Relaxed structures: Pnnm OsAs2(010) on C2/m Ga4GeO8(20-1)

3 cells of OsAs2(010) on 2 of Ga4GeO8(20-1), with [001] along [010]; the film is strained by −0.7% and −4.9% in the plane and +1.6% along its normal. The learned potential PET-MAD placed the film on the substrate, for up to three pairs of terminations. DFT then relaxed up to 6 Å on each side of the interface, with the rest of the substrate held and the rest of the film rigid, and the same atoms of each slab alone.

The interface (48 As, 24 Ga, 6 Ge, 48 O and 24 Os atoms), relaxed in r2SCAN+rVV10:
150
Lattice="3.0071 0 0 0 15.4353 0 0 0 57.6" pbc="T T F"
O 3.007 1.101 7.008
O 1.503 8.819 7.008
Ga 1.504 0.914 7.887
Ga 0 8.632 7.887
O 3.004 7.093 9.038
O 1.501 14.811 9.038
O 1.503 2.364 9.241
O 3.007 10.081 9.241
O 1.502 4.853 9.362
O 3.005 12.57 9.362
Ga 3.005 3.654 9.463
Ga 1.501 11.372 9.463
Ge 1.501 6.587 10.099
Ge 3.004 14.305 10.099
O 3.005 0.536 10.924
O 1.502 8.254 10.924
Ga 1.501 1.663 11.185
Ga 3.005 9.381 11.185
O 0 3.112 11.33
O 3.005 6.036 11.263
O 1.504 10.83 11.33
O 1.502 13.754 11.263
Ga 0 4.625 12.439
Ga 1.504 12.343 12.439
O 1.504 1.536 13.127
O 0 9.254 13.127
O 1.504 4.574 13.459
O 0 12.291 13.459
Ga 0 1.448 14.153
Ga 1.504 9.165 14.153
O 1.504 7.622 15.163
O 0 15.339 15.163
O 0 2.938 15.29
O 1.504 10.656 15.29
Ga 1.504 4.31 15.385
Ga 0 12.027 15.385
O 0 5.459 15.704
O 1.504 13.177 15.704
Ge 0 7.182 16.327
Ge 1.504 14.899 16.327
O 1.504 1.186 16.951
O 0 8.904 16.951
Ga 0 2.336 17.269
Ga 1.504 10.054 17.269
O 1.504 3.707 17.364
O 0 11.425 17.364
O 1.504 6.741 17.491
O 0 14.459 17.491
Ga 1.504 5.198 18.501
Ga 0 12.916 18.501
O 0 2.072 19.195
O 1.504 9.79 19.195
O 0 5.11 19.527
O 1.504 12.827 19.527
Ga 1.504 2.111 20.199
Ga 3.007 9.708 20.25
O 1.468 0.614 21.267
O 1.559 3.582 21.315
Ga 0.055 5.064 21.447
O 2.972 11.243 21.395
O 0.038 8.415 21.546
Ga 1.449 12.691 21.462
O 1.557 6.194 21.673
O 2.946 13.83 21.715
Ge 2.938 0.131 22.405
Ge 1.554 7.743 22.701
O 3.005 1.841 23.165
Ga 1.553 3.034 23.223
O 0.122 4.361 23.277
Ga 0.015 10.682 23.28
O 1.536 9.536 23.468
O 1.395 12.093 23.474
O 1.398 15.09 23.487
O 0.05 7.18 23.722
Ga 1.194 13.626 24.592
Ga 0.234 5.139 24.963
O 1.756 4.056 25.419
O 2.686 13.855 25.572
As 0.593 1.393 26.6
As 0.578 6.614 26.842
As 0.715 11.538 26.754
Os 2.062 3.135 27.609
Os 2.255 13.288 27.691
Os 2.101 8.268 27.764
As 0.697 15.135 28.384
As 0.576 4.825 28.479
As 0.609 10.001 28.572
As 2.137 2.265 29.815
As 2.136 12.585 29.918
As 2.116 7.431 29.956
Os 0.645 0.568 30.73
Os 0.613 5.707 30.763
Os 0.627 10.86 30.809
As 2.123 3.963 31.594
As 2.142 14.301 31.615
As 2.131 9.163 31.655
As 0.63 1.426 33.047
As 0.63 6.571 33.047
As 0.63 11.716 33.047
Os 2.131 3.139 33.913
Os 2.131 8.284 33.913
Os 2.131 13.429 33.913
As 0.628 4.854 34.768
As 0.628 9.999 34.768
As 0.628 15.144 34.768
As 2.132 2.279 36.201
As 2.132 7.424 36.201
As 2.132 12.569 36.201
Os 0.631 0.564 37.055
Os 0.631 5.709 37.055
Os 0.631 10.854 37.055
As 2.134 3.996 37.921
As 2.134 9.142 37.921
As 2.134 14.287 37.921
As 0.63 1.426 39.342
As 0.63 6.571 39.342
As 0.63 11.716 39.342
Os 2.131 3.139 40.208
Os 2.131 8.284 40.208
Os 2.131 13.429 40.208
As 0.628 4.854 41.063
As 0.628 9.999 41.063
As 0.628 15.144 41.063
As 2.132 2.279 42.496
As 2.132 7.424 42.496
As 2.132 12.569 42.496
Os 0.631 0.564 43.351
Os 0.631 5.709 43.351
Os 0.631 10.854 43.351
As 2.134 3.996 44.217
As 2.134 9.142 44.217
As 2.134 14.287 44.217
As 0.631 1.445 45.619
As 0.631 6.59 45.619
As 0.631 11.735 45.619
Os 2.132 3.133 46.492
Os 2.132 8.278 46.492
Os 2.132 13.424 46.492
As 0.629 4.862 47.321
As 0.629 10.007 47.321
As 0.629 15.152 47.321
As 2.13 2.264 48.815
As 2.13 7.409 48.815
As 2.13 12.554 48.815
Os 0.629 0.471 49.502
Os 0.629 5.616 49.502
Os 0.629 10.761 49.502
As 2.129 3.983 50.625
As 2.129 9.128 50.625
As 2.129 14.273 50.625

The strained slab of Pnnm OsAs2(010) alone (48 As and 24 Os atoms), relaxed in r2SCAN+rVV10:
72
Lattice="3.0071 0 0 0 15.4353 0 0 0 38.4" pbc="T T F"
As 0.663 1.548 7.202
As 0.664 6.694 7.202
As 0.663 11.839 7.202
Os 2.166 3.213 8.302
Os 2.167 8.358 8.302
Os 2.166 13.503 8.302
As 0.663 5.004 9.012
As 0.664 10.149 9.012
As 0.663 15.294 9.012
As 2.166 2.437 10.484
As 2.167 7.582 10.484
As 2.166 12.727 10.484
Os 0.662 0.72 11.335
Os 0.664 5.865 11.335
Os 0.662 11.01 11.335
As 2.167 4.16 12.198
As 2.165 9.306 12.198
As 2.166 14.451 12.198
As 0.664 1.575 13.616
As 0.664 6.72 13.616
As 0.664 11.865 13.616
Os 2.166 3.288 14.482
Os 2.166 8.433 14.482
Os 2.166 13.578 14.482
As 0.662 5.003 15.337
As 0.662 10.149 15.337
As 0.662 15.294 15.337
As 2.167 2.429 16.77
As 2.167 7.574 16.77
As 2.167 12.719 16.77
Os 0.666 0.713 17.624
Os 0.666 5.858 17.624
Os 0.666 11.003 17.624
As 2.169 4.146 18.49
As 2.169 9.291 18.49
As 2.169 14.436 18.49
As 0.664 1.575 19.911
As 0.664 6.72 19.911
As 0.664 11.865 19.911
Os 2.166 3.288 20.777
Os 2.166 8.433 20.777
Os 2.166 13.578 20.777
As 0.662 5.003 21.632
As 0.662 10.149 21.632
As 0.662 15.294 21.632
As 2.167 2.429 23.065
As 2.167 7.574 23.065
As 2.167 12.719 23.065
Os 0.666 0.713 23.92
Os 0.666 5.858 23.92
Os 0.666 11.003 23.92
As 2.169 4.146 24.786
As 2.169 9.291 24.786
As 2.169 14.436 24.786
As 0.665 1.595 26.188
As 0.665 6.74 26.188
As 0.665 11.885 26.188
Os 2.166 3.283 27.061
Os 2.166 8.428 27.061
Os 2.166 13.573 27.061
As 0.664 5.012 27.89
As 0.664 10.157 27.89
As 0.664 15.302 27.89
As 2.165 2.414 29.384
As 2.165 7.559 29.384
As 2.165 12.704 29.384
Os 0.664 0.62 30.071
Os 0.664 5.765 30.071
Os 0.664 10.911 30.071
As 2.163 4.132 31.194
As 2.163 9.277 31.194
As 2.163 14.422 31.194
